Relaxed structures: Imma Zn2SnO4(001) [spinel (100)] on Fm-3m PbS(100)

1 cell of Zn2SnO4(001) on 2 of PbS(100), with [010] along [001]; the film is strained by −0.7% and −4.7% in the plane and +3.3% along its normal. The learned potential PET-MAD placed the film on the substrate, for up to three pairs of terminations. DFT then relaxed up to 6 Å on each side of the interface, with the rest of the substrate held and the rest of the film rigid, and the same atoms of each slab alone.

The interface (48 O, 16 Pb, 16 S, 12 Sn and 24 Zn atoms), relaxed in r2SCAN+rVV10:
116
Lattice="4.2033 4.2033 0 -4.2033 4.2033 0 0 0 61.44" pbc="T T F"
S 0.006 0.008 6.627
Pb -2.097 2.104 6.58
S 0.006 4.211 6.627
Pb -2.097 6.307 6.58
S -2.096 2.099 9.357
Pb -4.201 4.201 9.401
Pb 0.003 4.201 9.401
S -2.096 6.302 9.357
S 0 0 12.51
Pb -2.102 2.102 12.51
Pb 2.102 2.102 12.51
S 0 4.203 12.51
Pb 0 0 15.482
S -2.102 2.102 15.482
S 2.102 2.102 15.482
Pb 0 4.203 15.482
S 0 0 18.455
Pb -2.102 2.102 18.455
Pb 2.102 2.102 18.455
S 0 4.203 18.455
Pb 0 0 21.427
S -2.102 2.102 21.427
S 2.102 2.102 21.427
Pb 0 4.203 21.427
Pb 2.074 2.165 24.334
S 0.008 4.205 24.347
Pb -2.079 2.125 24.435
S -4.179 4.205 24.473
Pb -0.008 0.058 27.215
S 2.028 2.125 27.255
S 2.224 6.179 27.373
Pb -0.247 4.588 28.14
Zn 1.972 2.56 29.526
Zn -1.593 1.946 29.739
O -0.271 6.266 29.886
O -1.812 3.858 30.02
O 0.366 1.752 30.344
Zn -3.725 3.819 30.367
O 2.312 4.295 30.356
Zn -0.864 5.024 31.286
O -1.809 1.973 32.421
Sn 0.23 1.967 32.408
O -4.01 4.089 32.398
Sn 2.314 4.144 32.405
O 0.27 4.023 32.486
O -1.92 6.268 32.452
Zn -2.901 3.023 33.703
O 0.306 2.023 34.463
O 2.283 4.041 34.46
Zn -1.857 6.2 34.642
Zn 0.249 4.062 34.683
O -1.796 4.149 34.842
O 0.178 6.123 34.844
Zn -0.817 0.942 35.636
O -1.904 2.029 36.917
O -3.932 4.054 36.914
Sn -1.868 4.093 36.885
O 0.197 4.131 36.857
O -1.83 6.156 36.857
Sn 0.234 6.194 36.886
Zn 1.286 3.043 38.137
O -1.923 4.036 38.94
O 0.293 6.25 38.94
Zn -1.865 1.99 39.121
Zn -3.966 4.093 39.124
O 0.179 1.935 39.305
O 2.395 4.147 39.305
Zn -0.817 5.145 40.108
O -1.83 1.953 41.329
O -4.006 4.131 41.33
Sn 0.234 1.991 41.359
O 0.272 4.054 41.387
Sn 2.336 4.093 41.358
O -1.904 6.233 41.39
Zn -2.917 3.043 42.609
O 0.293 2.046 43.413
O 2.28 4.036 43.412
Zn 0.237 4.093 43.596
Zn -1.865 6.193 43.594
O -1.808 4.147 43.777
O 0.179 6.138 43.777
Zn -0.817 0.942 44.58
Sn -1.868 4.093 45.83
O 0.197 4.131 45.802
O -1.83 6.156 45.802
Sn 0.234 6.194 45.831
O -1.904 2.029 45.862
O -3.932 4.054 45.859
Zn 1.286 3.043 47.082
O -1.923 4.036 47.885
O 0.293 6.25 47.885
Zn -1.865 1.99 48.066
Zn -3.966 4.093 48.069
O 0.179 1.935 48.25
O 2.395 4.147 48.249
Zn -0.817 5.145 49.053
O -1.825 1.947 50.234
O -4.012 4.136 50.236
Sn 0.234 1.991 50.304
O 0.277 4.051 50.336
Sn 2.336 4.092 50.304
O -1.909 6.236 50.337
Zn -2.917 3.042 51.47
O 0.271 2.03 52.371
O 2.295 4.055 52.371
Zn 0.253 4.075 52.545
Zn -1.89 6.217 52.548
O -1.809 4.153 52.596
O 0.175 6.138 52.595
Zn -0.818 0.939 53.63
Sn -1.87 4.091 54.611
Sn 0.237 6.197 54.609
O 0.139 4.188 54.759
O -1.774 6.102 54.755
O -1.952 2.077 54.855
O -3.884 4.01 54.858

The strained slab of Imma Zn2SnO4(001) [spinel (100)] alone (48 O, 12 Sn and 24 Zn atoms), relaxed in r2SCAN+rVV10:
84
Lattice="4.2033 4.2033 0 -4.2033 4.2033 0 0 0 38.4" pbc="T T F"
Zn 1.991 2.49 6.678
O -0.346 6.385 6.691
O -1.947 3.866 6.861
Zn -1.788 2.041 7.007
Zn -3.847 3.932 7.138
O 0.297 1.814 7.212
O 2.23 4.37 7.257
Zn -0.683 4.914 7.888
O -1.79 1.982 9.3
Sn 0.266 1.963 9.311
O 0.265 4.033 9.336
O -4.018 4.111 9.282
Sn 2.324 4.138 9.317
O -1.902 6.278 9.28
Zn -2.903 3.046 10.565
O 0.318 2.038 11.357
O 2.276 4.049 11.359
Zn -1.84 6.203 11.512
Zn 0.24 4.08 11.556
O -1.796 4.159 11.722
O 0.187 6.139 11.721
Zn -0.813 0.954 12.518
O 0.201 4.143 13.74
O -1.826 6.168 13.739
O -1.9 2.041 13.8
O -3.928 4.066 13.797
Sn -1.864 4.105 13.768
Sn 0.238 6.206 13.769
Zn 1.29 3.055 15.019
O -1.919 4.048 15.822
O 0.297 6.262 15.822
Zn -1.861 2.002 16.004
Zn -3.962 4.105 16.006
O 0.183 1.946 16.187
O 2.399 4.159 16.187
Zn -0.813 5.157 16.99
O -1.826 1.965 18.212
Sn 0.238 2.003 18.241
O -4.002 4.143 18.212
Sn 2.34 4.105 18.24
O 0.276 4.066 18.269
O -1.9 6.245 18.272
Zn -2.913 3.055 19.492
O 0.297 2.058 20.295
O 2.284 4.048 20.295
Zn 0.241 4.105 20.479
Zn -1.861 6.205 20.476
O -1.804 4.159 20.659
O 0.183 6.15 20.66
Zn -0.813 0.954 21.463
O -1.9 2.041 22.744
O -3.928 4.066 22.741
Sn -1.864 4.105 22.712
O 0.201 4.143 22.685
O -1.826 6.168 22.684
Sn 0.238 6.206 22.713
Zn 1.29 3.055 23.964
O -1.919 4.048 24.767
O 0.297 6.262 24.767
Zn -1.861 2.002 24.948
Zn -3.962 4.105 24.951
O 0.183 1.946 25.132
O 2.399 4.159 25.132
Zn -0.813 5.157 25.935
O -1.821 1.959 27.116
O -4.008 4.148 27.119
Sn 0.238 2.003 27.186
O 0.28 4.063 27.218
Sn 2.34 4.104 27.186
O -1.904 6.248 27.219
Zn -2.913 3.054 28.353
O 0.275 2.042 29.253
O 2.299 4.067 29.253
Zn 0.257 4.087 29.427
Zn -1.886 6.229 29.431
O -1.805 4.165 29.479
O 0.179 6.15 29.477
Zn -0.814 0.951 30.512
Sn -1.866 4.103 31.493
Sn 0.241 6.21 31.491
O 0.143 4.2 31.641
O -1.77 6.114 31.637
O -1.948 2.089 31.738
O -3.88 4.022 31.741

The interface (48 O, 16 Pb, 16 S, 12 Sn and 24 Zn atoms), relaxed in r2SCAN+rVV10:
116
Lattice="4.2033 4.2033 0 -4.2033 4.2033 0 0 0 64" pbc="T T F"
Pb -2.097 2.104 7.716
Pb -2.097 6.307 7.716
S 0.006 0.008 7.762
S 0.006 4.211 7.762
S -2.096 2.099 10.493
Pb -4.201 4.201 10.537
Pb 0.003 4.201 10.537
S -2.096 6.302 10.493
S 0 0 13.646
Pb -2.102 2.102 13.646
Pb 2.102 2.102 13.646
S 0 4.203 13.646
Pb 0 0 16.618
S -2.102 2.102 16.618
S 2.102 2.102 16.618
Pb 0 4.203 16.618
S 0 0 19.59
Pb -2.102 2.102 19.59
Pb 2.102 2.102 19.59
S 0 4.203 19.59
Pb 0 0 22.563
S -2.102 2.102 22.563
S 2.102 2.102 22.563
Pb 0 4.203 22.563
S -0.054 4.231 25.491
Pb -2.036 6.219 25.486
Pb -2.072 2.105 25.614
S -0.001 8.356 25.639
Pb 4.053 4.187 28.313
S 2.16 6.197 28.374
S -1.966 6.315 28.607
Pb -0.288 3.772 29.378
O 2.472 4.26 31.237
Sn -1.811 6.417 31.168
O 0.238 6.475 31.243
O 0.341 2.112 31.262
O -1.894 4.362 31.257
Sn -3.921 4.28 31.474
Zn 1.4 5.411 32.479
O -1.836 6.383 33.264
Zn 0.351 2.277 33.487
O -3.808 4.4 33.456
Zn -1.732 4.37 33.497
O -1.699 2.312 33.665
O 0.298 4.308 33.677
Zn -0.764 7.442 34.507
Sn -1.762 2.241 35.717
O 0.302 2.284 35.692
O -1.719 4.306 35.694
Sn 0.34 4.341 35.734
O 2.397 4.381 35.764
O 0.377 6.399 35.766
Zn -2.813 5.393 36.97
O -1.818 2.182 37.773
O 0.397 4.396 37.773
Zn 2.442 4.34 37.955
Zn 0.341 6.442 37.957
O -3.919 4.284 38.138
O -1.704 6.497 38.138
Zn -0.713 3.291 38.941
O 0.376 2.2 40.22
Sn -3.865 4.341 40.192
O 2.478 4.303 40.162
O -1.799 4.379 40.223
Sn -1.763 6.442 40.191
O 0.302 6.48 40.163
Zn 1.39 5.393 41.443
O -3.806 4.396 42.246
O -1.818 6.386 42.245
Zn 0.341 2.239 42.43
Zn -1.761 4.34 42.427
O -1.704 2.293 42.61
O 0.284 4.284 42.61
Zn -0.713 7.495 43.413
O 0.302 2.277 44.636
O -1.725 4.303 44.635
Sn -1.763 2.239 44.663
Sn 0.338 4.341 44.664
O 2.404 4.379 44.695
O 0.376 6.404 44.692
Zn -2.813 5.393 45.915
O -1.818 2.182 46.718
O 0.397 4.396 46.718
Zn 2.442 4.34 46.899
Zn 0.341 6.442 46.902
O -3.919 4.284 47.083
O -1.704 6.497 47.083
Zn -0.713 3.291 47.886
Sn -3.865 4.341 49.137
O 2.478 4.303 49.107
Sn -1.763 6.442 49.136
O 0.302 6.48 49.108
O 0.376 2.2 49.165
O -1.799 4.379 49.168
Zn 1.39 5.393 50.388
O -3.806 4.396 51.191
O -1.818 6.386 51.19
Zn 0.341 2.239 51.375
Zn -1.761 4.34 51.372
O -1.7 2.299 51.536
O 0.279 4.28 51.535
Zn -0.711 7.493 52.346
Sn -1.774 2.225 53.582
O 0.278 2.301 53.627
O -1.699 4.276 53.629
Sn 0.351 4.351 53.581
O 2.398 4.382 53.61
O 0.384 6.398 53.608
Zn -2.813 5.396 55.004
O -1.914 2.09 55.712
O 0.491 4.492 55.709
Zn 2.566 4.214 55.836
Zn 0.215 6.569 55.832
O -3.92 4.283 56.035
O -1.703 6.497 56.043
Zn -0.726 3.305 56.263

The strained slab of Imma Zn2SnO4(001) [spinel (100)] alone (48 O, 12 Sn and 24 Zn atoms), relaxed in r2SCAN+rVV10:
84
Lattice="4.2033 4.2033 0 -4.2033 4.2033 0 0 0 38.4" pbc="T T F"
O 0.444 2.13 6.74
O 2.534 4.243 6.661
O -1.85 4.424 6.739
O 0.263 6.513 6.662
Sn -3.858 4.325 6.892
Sn -1.751 6.432 6.892
Zn 1.398 5.378 7.899
O -3.799 4.384 8.902
O -1.81 6.373 8.902
Zn 0.328 2.246 8.971
Zn -1.734 4.308 8.972
O -1.714 2.266 9.145
O 0.308 4.287 9.145
Zn -0.703 7.479 10.045
Sn -1.754 2.226 11.21
O 0.305 2.268 11.173
O -1.711 4.285 11.174
Sn 0.347 4.327 11.211
O 2.404 4.373 11.267
O 0.393 6.383 11.268
Zn -2.805 5.379 12.457
O -1.81 2.169 13.26
O 0.406 4.383 13.26
Zn 2.451 4.326 13.441
Zn 0.35 6.429 13.444
O -3.911 4.271 13.625
O -1.695 6.484 13.624
Zn -0.705 3.278 14.428
O 2.486 4.289 15.649
O 0.31 6.467 15.65
O 0.385 2.187 15.707
Sn -3.857 4.327 15.679
O -1.791 4.366 15.71
Sn -1.755 6.429 15.678
Zn 1.399 5.379 16.929
O -3.798 4.383 17.733
O -1.81 6.372 17.732
Zn 0.35 2.226 17.916
Zn -1.753 4.326 17.914
O -1.695 2.28 18.097
O 0.292 4.271 18.097
Zn -0.705 7.481 18.9
O 0.31 2.264 20.122
O -1.717 4.289 20.122
Sn -1.755 2.225 20.15
Sn 0.347 4.327 20.151
O 2.413 4.366 20.182
O 0.385 6.391 20.179
Zn -2.805 5.379 21.402
O -1.81 2.169 22.204
O 0.406 4.383 22.205
Zn 2.451 4.326 22.386
Zn 0.35 6.429 22.389
O -3.911 4.271 22.57
O -1.695 6.484 22.569
Zn -0.705 3.278 23.373
Sn -3.857 4.327 24.623
O 2.486 4.289 24.594
Sn -1.755 6.429 24.622
O 0.31 6.467 24.595
O 0.385 2.187 24.651
O -1.791 4.366 24.654
Zn 1.399 5.379 25.874
O -3.798 4.383 26.677
O -1.81 6.372 26.677
Zn 0.35 2.226 26.861
Zn -1.753 4.326 26.858
O -1.691 2.286 27.022
O 0.287 4.267 27.022
Zn -0.703 7.48 27.833
Sn -1.765 2.212 29.069
O 0.286 2.287 29.113
O -1.691 4.263 29.115
Sn 0.359 4.338 29.068
O 2.407 4.369 29.096
O 0.392 6.385 29.094
Zn -2.805 5.383 30.49
O -1.906 2.076 31.198
O 0.5 4.478 31.196
Zn 2.575 4.201 31.323
Zn 0.224 6.555 31.319
O -3.912 4.27 31.522
O -1.694 6.484 31.53
Zn -0.718 3.292 31.75
